Relaxed structures: R-3c Ni3C(01-12) on Pnma NiSi(001)

3 cells of Ni3C(01-12) on 4 of NiSi(001), with [01-1-1] along [100]; the film is strained by +2.1% and −2.4% in the plane and +0.5% along its normal. The learned potential PET-MAD placed the film on the substrate, for up to three pairs of terminations. DFT then relaxed up to 6 Å on each side of the interface, with the rest of the substrate held and the rest of the film rigid, and the same atoms of each slab alone.

The interface (24 C, 112 Ni and 40 Si atoms), relaxed in r2SCAN+rVV10:
176
Lattice="0 5.109 0 -13.314 0 0 0 0 40.32" pbc="T T F"
Si -10.816 0.936 7.296
Si -7.488 0.936 7.296
Si -4.159 0.936 7.296
Si -0.831 0.936 7.296
Ni -12.482 2.421 7.713
Ni -9.154 2.421 7.713
Ni -5.825 2.421 7.713
Ni -2.497 2.421 7.713
Ni -12.481 5.022 8.375
Ni -9.153 5.022 8.375
Ni -5.824 5.022 8.375
Ni -2.496 5.022 8.375
Si -10.818 3.463 8.85
Si -7.489 3.463 8.85
Si -4.161 3.463 8.85
Si -0.832 3.463 8.85
Si -12.482 1.612 9.868
Si -9.153 1.612 9.868
Si -5.825 1.612 9.868
Si -2.496 1.612 9.868
Ni -10.818 0.024 10.423
Ni -7.489 0.024 10.423
Ni -4.161 0.024 10.423
Ni -0.833 0.024 10.423
Ni -10.818 2.599 11.083
Ni -7.489 2.599 11.083
Ni -4.161 2.599 11.083
Ni -0.832 2.599 11.083
Si -12.481 4.193 11.68
Si -9.153 4.193 11.68
Si -5.824 4.193 11.68
Si -2.496 4.193 11.68
Si -10.818 0.914 12.595
Si -7.489 0.914 12.595
Si -4.161 0.914 12.595
Si -0.832 0.914 12.595
Ni -12.482 2.513 13.183
Ni -9.153 2.513 13.183
Ni -5.825 2.513 13.183
Ni -2.496 2.513 13.183
Ni -12.482 5.068 13.866
Ni -9.153 5.068 13.866
Ni -5.825 5.068 13.866
Ni -2.496 5.068 13.866
Si -10.818 3.469 14.454
Si -7.489 3.469 14.454
Si -4.161 3.469 14.454
Si -0.832 3.469 14.454
Si -9.123 1.626 15.379
Si -5.799 1.644 15.381
Si -2.496 1.623 15.424
Si -12.522 1.656 15.382
Ni -10.859 0.054 15.882
Ni -7.433 0.034 15.967
Ni -4.191 0.021 16.032
Ni -0.799 0.035 16.046
Ni -10.813 2.616 16.582
Ni -7.464 2.587 16.637
Ni -4.168 2.58 16.666
Ni -0.841 2.623 16.714
Si -9.152 4.163 17.132
Si -12.417 4.127 17.329
Si -2.515 4.199 17.31
Si -5.85 4.179 17.366
Si -10.825 0.889 17.977
Si -7.532 0.984 18.214
Si -4.218 0.892 18.268
Si -0.617 1.044 18.365
Ni -9.273 2.508 18.678
Ni -5.83 2.477 18.807
Ni -2.684 2.539 18.834
Ni -12 2.519 19.032
Ni -9.272 5.03 19.196
Si -0.708 3.478 19.274
Ni -2.346 0.009 19.41
Ni -6.004 5.028 19.508
Ni -12.207 5.06 19.47
Si -7.745 3.691 20.186
Si -4.01 3.89 20.257
Si -10.493 1.337 20.526
Ni -4.266 1.263 20.594
Ni -8.067 1.437 20.57
Ni -0.859 1.627 20.641
Ni -10.005 3.514 20.911
Ni -5.806 3.034 21.154
Ni -0.458 4.306 21.272
Ni -12.124 2.52 21.846
Ni -2.587 0.119 21.981
Ni -11.549 0.093 22.077
Ni -6.853 0.109 22.103
Ni -3.219 2.807 22.131
C -13.236 0.935 22.187
Ni -7.872 2.905 22.412
C -8.377 1.11 22.519
C -4.028 1.147 22.526
C -10.73 3.613 22.636
C -1.663 3.741 22.655
C -6.183 3.629 22.854
Ni -9.999 1.96 23.08
Ni -0.985 2.114 23.2
Ni -9.286 4.692 23.207
Ni -5.466 1.986 23.343
Ni -4.698 4.63 23.259
Ni -0.36 4.757 23.531
Ni -7.707 1.287 24.308
Ni -3.208 1.35 24.279
Ni -12.145 1.394 24.284
Ni -11.487 3.894 24.306
Ni -2.552 3.907 24.323
Ni -7.033 3.981 24.417
Ni -9.978 0.654 25.398
Ni -9.19 3.178 25.364
Ni -4.712 3.203 25.445
Ni -5.499 0.651 25.451
Ni -1.108 0.694 25.509
Ni -0.291 3.195 25.472
C -12.851 1.564 25.976
C -8.459 1.573 25.99
C -3.986 1.572 25.978
C -10.667 4.126 25.984
C -6.214 4.129 26.044
C -1.798 4.132 26.005
Ni -11.386 2.501 26.592
Ni -6.947 2.501 26.592
Ni -2.51 2.501 26.592
Ni -12.164 5.056 26.591
Ni -7.726 5.056 26.591
Ni -3.288 5.056 26.591
Ni -9.216 1.796 27.687
Ni -4.778 1.796 27.687
Ni -0.34 1.796 27.687
Ni -9.894 4.351 27.688
Ni -5.456 4.351 27.688
Ni -1.018 4.351 27.688
Ni -11.384 1.103 28.768
Ni -6.946 1.103 28.768
Ni -2.508 1.103 28.768
Ni -12.162 3.657 28.766
Ni -7.724 3.657 28.766
Ni -3.286 3.657 28.766
C -12.886 2.035 29.359
C -8.448 2.035 29.359
C -4.011 2.035 29.359
C -10.66 4.59 29.36
C -6.222 4.59 29.36
C -1.784 4.59 29.36
Ni -9.158 0.407 29.951
Ni -4.72 0.407 29.951
Ni -0.282 0.407 29.951
Ni -9.95 2.962 29.951
Ni -5.513 2.962 29.951
Ni -1.075 2.962 29.951
Ni -12.136 2.265 31.026
Ni -7.698 2.265 31.026
Ni -3.26 2.265 31.026
Ni -11.412 4.818 31.026
Ni -6.974 4.818 31.026
Ni -2.536 4.818 31.026
Ni -9.95 1.564 32.184
Ni -5.512 1.564 32.184
Ni -1.074 1.564 32.184
Ni -9.163 4.117 32.185
Ni -4.725 4.117 32.185
Ni -0.287 4.117 32.185
C -12.927 2.498 32.769
C -8.489 2.498 32.769
C -4.051 2.498 32.769
C -10.621 5.053 32.773
C -6.183 5.053 32.773
C -1.745 5.053 32.773
Ni -12.195 0.83 33.074
Ni -7.757 0.83 33.074
Ni -3.319 0.83 33.074
Ni -11.356 3.389 33.076
Ni -6.918 3.389 33.076
Ni -2.48 3.389 33.076

The strained slab of R-3c Ni3C(01-12) alone (24 C and 72 Ni atoms), relaxed in r2SCAN+rVV10:
96
Lattice="0 5.109 0 -13.314 0 0 0 0 25.6" pbc="T T F"
Ni -9.387 1.019 6.81
Ni -4.947 1.018 6.809
Ni -0.51 1.019 6.81
Ni -9.752 3.573 6.809
Ni -5.314 3.573 6.809
Ni -0.874 3.574 6.81
Ni -11.445 0.215 7.764
Ni -7.006 0.217 7.765
Ni -2.567 0.217 7.765
Ni -12.13 2.77 7.764
Ni -7.694 2.772 7.765
Ni -3.256 2.771 7.765
C -12.916 1.176 8.319
C -8.478 1.176 8.319
C -4.04 1.176 8.319
C -10.659 3.731 8.319
C -6.222 3.731 8.319
C -1.783 3.731 8.319
Ni -9.942 2.128 9.011
Ni -5.504 2.127 9.01
Ni -1.066 2.127 9.011
Ni -9.195 4.682 9.01
Ni -4.757 4.681 9.01
Ni -0.32 4.682 9.011
Ni -12.124 1.406 10.032
Ni -7.686 1.405 10.032
Ni -3.249 1.405 10.033
Ni -11.45 3.96 10.033
Ni -7.012 3.96 10.033
Ni -2.574 3.96 10.033
Ni -9.968 0.706 11.151
Ni -5.53 0.706 11.151
Ni -1.092 0.706 11.151
Ni -9.169 3.261 11.151
Ni -4.732 3.261 11.151
Ni -0.293 3.261 11.151
C -12.892 1.625 11.708
C -8.453 1.625 11.708
C -4.016 1.625 11.708
C -10.684 4.179 11.709
C -6.246 4.179 11.709
C -1.808 4.179 11.709
Ni -12.177 0 12.302
Ni -7.739 0 12.302
Ni -3.301 0 12.302
Ni -11.399 2.555 12.302
Ni -6.961 2.555 12.302
Ni -2.523 2.555 12.302
Ni -9.229 1.849 13.397
Ni -4.791 1.849 13.397
Ni -0.353 1.849 13.397
Ni -9.907 4.405 13.398
Ni -5.469 4.405 13.398
Ni -1.031 4.405 13.398
Ni -11.398 1.156 14.478
Ni -6.96 1.156 14.478
Ni -2.521 1.156 14.478
Ni -12.175 3.71 14.477
Ni -7.737 3.71 14.477
Ni -3.299 3.71 14.477
C -12.9 2.088 15.07
C -8.462 2.088 15.07
C -4.024 2.088 15.07
C -10.674 4.643 15.07
C -6.236 4.643 15.07
C -1.798 4.643 15.07
Ni -9.171 0.461 15.661
Ni -4.733 0.461 15.661
Ni -0.295 0.461 15.661
Ni -9.964 3.015 15.662
Ni -5.526 3.015 15.662
Ni -1.088 3.015 15.662
Ni -12.149 2.319 16.736
Ni -7.711 2.319 16.736
Ni -3.273 2.319 16.736
Ni -11.425 4.871 16.736
Ni -6.987 4.871 16.736
Ni -2.549 4.871 16.736
Ni -9.963 1.618 17.895
Ni -5.525 1.618 17.895
Ni -1.087 1.618 17.895
Ni -9.177 4.17 17.895
Ni -4.738 4.17 17.895
Ni -0.3 4.17 17.895
C -12.94 2.551 18.479
C -8.502 2.551 18.479
C -4.064 2.551 18.479
C -10.634 5.107 18.483
C -6.196 5.107 18.483
C -1.758 5.107 18.483
Ni -12.208 0.884 18.785
Ni -7.77 0.884 18.785
Ni -3.332 0.884 18.785
Ni -11.369 3.442 18.787
Ni -6.931 3.442 18.787
Ni -2.493 3.442 18.787

The interface (24 C, 112 Ni and 40 Si atoms), relaxed in r2SCAN+rVV10:
176
Lattice="0 5.109 0 -13.314 0 0 0 0 40.32" pbc="T T F"
Si -10.816 0.936 7.153
Si -7.488 0.936 7.153
Si -4.159 0.936 7.153
Si -0.831 0.936 7.153
Ni -12.482 2.421 7.57
Ni -9.154 2.421 7.57
Ni -5.825 2.421 7.57
Ni -2.497 2.421 7.57
Ni -12.481 5.022 8.232
Ni -9.153 5.022 8.232
Ni -5.824 5.022 8.232
Ni -2.496 5.022 8.232
Si -10.818 3.463 8.707
Si -7.489 3.463 8.707
Si -4.161 3.463 8.707
Si -0.832 3.463 8.707
Si -12.482 1.612 9.725
Si -9.153 1.612 9.725
Si -5.825 1.612 9.725
Si -2.496 1.612 9.725
Ni -10.818 0.024 10.28
Ni -7.489 0.024 10.28
Ni -4.161 0.024 10.28
Ni -0.833 0.024 10.28
Ni -10.818 2.599 10.94
Ni -7.489 2.599 10.94
Ni -4.161 2.599 10.94
Ni -0.832 2.599 10.94
Si -12.481 4.193 11.537
Si -9.153 4.193 11.537
Si -5.824 4.193 11.537
Si -2.496 4.193 11.537
Si -10.818 0.914 12.452
Si -7.489 0.914 12.452
Si -4.161 0.914 12.452
Si -0.832 0.914 12.452
Ni -12.482 2.513 13.04
Ni -9.153 2.513 13.04
Ni -5.825 2.513 13.04
Ni -2.496 2.513 13.04
Ni -12.482 5.068 13.723
Ni -9.153 5.068 13.723
Ni -5.825 5.068 13.723
Ni -2.496 5.068 13.723
Si -10.818 3.469 14.311
Si -7.489 3.469 14.311
Si -4.161 3.469 14.311
Si -0.832 3.469 14.311
Si -12.458 1.63 15.231
Si -9.202 1.628 15.243
Si -5.857 1.629 15.24
Si -2.463 1.633 15.256
Ni -7.534 0.023 15.827
Ni -4.159 0.042 15.812
Ni -10.832 0.016 15.876
Ni -0.791 0.027 15.883
Ni -10.845 2.585 16.528
Ni -7.545 2.553 16.464
Ni -4.172 2.598 16.458
Ni -0.766 2.571 16.477
Si -5.86 4.166 17.046
Si -2.489 4.21 17.078
Si -9.17 4.14 17.151
Si -12.463 4.196 17.202
Si -4.204 0.97 17.984
Si -7.498 0.781 18.074
Si -0.814 0.832 18.165
Si -10.806 1.147 18.267
Ni -2.323 2.456 18.411
Ni -6.011 2.425 18.454
Ni -12.677 2.556 18.738
Ni -8.882 2.518 18.754
Ni -5.683 4.922 19.218
Ni -9.244 5.035 19.213
Ni -2.779 5.043 19.34
Si -4.139 3.094 19.423
Ni -12.397 5.07 19.382
Si -10.77 3.388 19.805
Si -1.102 3.707 19.842
Si -7.133 3.351 20.136
Ni -0.618 1.368 20.78
Ni -5.05 1.558 20.962
Ni -9.689 1.501 21.073
Ni -12.755 3.644 21.284
Ni -8.907 3.949 21.312
Ni -4.361 4.054 21.343
C -12.515 0.413 21.571
C -8.247 0.542 21.624
C -3.582 0.58 21.633
C -1.279 2.945 21.626
C -10.604 3.038 21.746
C -5.903 3.054 21.768
Ni -2.061 4.681 21.955
Ni -6.641 4.802 21.954
Ni -7.409 2.101 22.216
Ni -2.83 2.124 22.208
Ni -11.004 4.741 22.403
Ni -11.815 1.874 22.488
Ni -0.039 0.179 23.285
Ni -4.428 0.372 23.324
Ni -0.643 2.801 23.342
Ni -8.894 0.334 23.362
Ni -9.607 2.815 23.371
Ni -5.085 2.844 23.381
Ni -2.908 3.594 24.345
Ni -6.609 1.009 24.401
Ni -2.162 0.988 24.401
Ni -7.364 3.574 24.374
Ni -11.827 3.537 24.481
Ni -11.024 0.96 24.563
C -12.58 0.052 25.012
C -8.081 0.06 25.011
C -3.665 0.065 24.995
C -5.897 2.628 25.029
C -1.478 2.612 25.014
C -10.306 2.625 25.062
Ni -13.284 1.68 25.587
Ni -8.797 1.693 25.611
Ni -4.389 1.687 25.601
Ni -9.58 4.248 25.628
Ni -5.152 4.248 25.62
Ni -0.744 4.23 25.622
Ni -11.107 2.401 26.698
Ni -6.67 2.401 26.698
Ni -2.232 2.401 26.698
Ni -11.786 4.955 26.699
Ni -7.348 4.955 26.699
Ni -2.909 4.955 26.699
Ni -9.614 0.552 27.794
Ni -5.176 0.552 27.794
Ni -0.738 0.552 27.794
Ni -13.28 3.106 27.794
Ni -8.842 3.106 27.794
Ni -4.404 3.106 27.794
C -10.339 2.178 28.385
C -5.901 2.178 28.385
C -1.463 2.178 28.385
C -12.556 4.732 28.383
C -8.118 4.732 28.383
C -3.679 4.732 28.383
Ni -11.847 1.255 28.946
Ni -7.409 1.255 28.946
Ni -2.97 1.255 28.946
Ni -11.048 3.809 28.946
Ni -6.61 3.809 28.946
Ni -2.172 3.809 28.946
Ni -9.571 1.941 30.055
Ni -5.133 1.941 30.055
Ni -0.695 1.941 30.055
Ni -8.886 4.495 30.054
Ni -4.448 4.495 30.054
Ni -0.01 4.495 30.054
Ni -11.058 0.108 31.088
Ni -6.62 0.108 31.088
Ni -2.182 0.108 31.088
Ni -11.836 2.662 31.088
Ni -7.398 2.662 31.088
Ni -2.96 2.662 31.088
C -10.359 1.716 31.77
C -5.921 1.716 31.77
C -1.483 1.716 31.77
C -12.536 4.27 31.768
C -8.098 4.27 31.768
C -3.66 4.27 31.768
Ni -13.309 0.765 32.314
Ni -8.871 0.765 32.314
Ni -4.433 0.765 32.314
Ni -9.585 3.319 32.316
Ni -5.147 3.319 32.316
Ni -0.709 3.319 32.316
Ni -11.27 1.576 33.285
Ni -6.832 1.576 33.285
Ni -2.394 1.576 33.285
Ni -11.627 4.132 33.286
Ni -7.189 4.132 33.286
Ni -2.751 4.132 33.286

The strained slab of R-3c Ni3C(01-12) alone (24 C and 72 Ni atoms), relaxed in r2SCAN+rVV10:
96
Lattice="0 5.109 0 -13.314 0 0 0 0 25.6" pbc="T T F"
Ni -9.697 1.355 6.814
Ni -5.259 1.355 6.814
Ni -0.821 1.355 6.814
Ni -13.287 3.909 6.815
Ni -8.85 3.91 6.814
Ni -4.411 3.91 6.814
C -12.565 0.478 7.106
C -8.127 0.479 7.105
C -3.689 0.479 7.106
C -10.419 3.033 7.106
C -5.981 3.033 7.106
C -1.543 3.033 7.106
Ni -11.889 2.101 7.678
Ni -7.451 2.102 7.678
Ni -3.013 2.101 7.678
Ni -11.095 4.656 7.678
Ni -6.657 4.656 7.678
Ni -2.219 4.656 7.678
Ni -8.904 0.237 8.861
Ni -4.466 0.237 8.862
Ni -0.028 0.237 8.862
Ni -9.642 2.791 8.862
Ni -5.204 2.792 8.862
Ni -0.766 2.791 8.862
Ni -11.099 0.928 9.923
Ni -6.661 0.928 9.923
Ni -2.223 0.928 9.923
Ni -11.886 3.483 9.923
Ni -7.448 3.483 9.922
Ni -3.01 3.483 9.923
C -12.598 -0.001 10.525
C -8.16 -0.001 10.525
C -3.722 -0.001 10.525
C -10.387 2.554 10.525
C -5.949 2.554 10.525
C -1.511 2.554 10.525
Ni -8.887 1.622 11.125
Ni -4.449 1.622 11.125
Ni -0.011 1.622 11.125
Ni -9.661 4.177 11.125
Ni -5.223 4.177 11.125
Ni -0.785 4.177 11.125
Ni -11.155 2.33 12.2
Ni -6.717 2.33 12.2
Ni -2.279 2.33 12.2
Ni -11.833 4.884 12.201
Ni -7.395 4.884 12.201
Ni -2.957 4.884 12.201
Ni -9.662 0.481 13.296
Ni -5.224 0.481 13.296
Ni -0.785 0.481 13.296
Ni -8.889 3.035 13.296
Ni -4.451 3.035 13.296
Ni -0.013 3.035 13.296
C -10.386 2.108 13.887
C -5.948 2.108 13.887
C -1.51 2.108 13.887
C -12.603 4.662 13.885
C -8.165 4.662 13.885
C -3.727 4.662 13.885
Ni -11.894 1.184 14.448
Ni -7.456 1.184 14.448
Ni -3.018 1.184 14.448
Ni -11.095 3.739 14.448
Ni -6.657 3.739 14.448
Ni -2.219 3.739 14.448
Ni -9.618 1.87 15.557
Ni -5.18 1.87 15.557
Ni -0.742 1.87 15.557
Ni -8.933 4.425 15.556
Ni -4.495 4.425 15.556
Ni -0.057 4.425 15.556
Ni -11.105 0.038 16.59
Ni -6.667 0.038 16.59
Ni -2.229 0.038 16.59
Ni -11.883 2.592 16.59
Ni -7.445 2.592 16.59
Ni -3.007 2.592 16.59
C -10.406 1.646 17.272
C -5.968 1.646 17.272
C -1.53 1.646 17.272
C -12.583 4.199 17.27
C -8.145 4.199 17.27
C -3.707 4.199 17.27
Ni -8.918 0.694 17.816
Ni -4.48 0.694 17.816
Ni -0.042 0.694 17.816
Ni -9.633 3.249 17.818
Ni -5.195 3.249 17.818
Ni -0.757 3.249 17.818
Ni -11.317 1.506 18.787
Ni -6.879 1.506 18.787
Ni -2.441 1.506 18.787
Ni -11.674 4.061 18.788
Ni -7.236 4.061 18.788
Ni -2.798 4.061 18.788
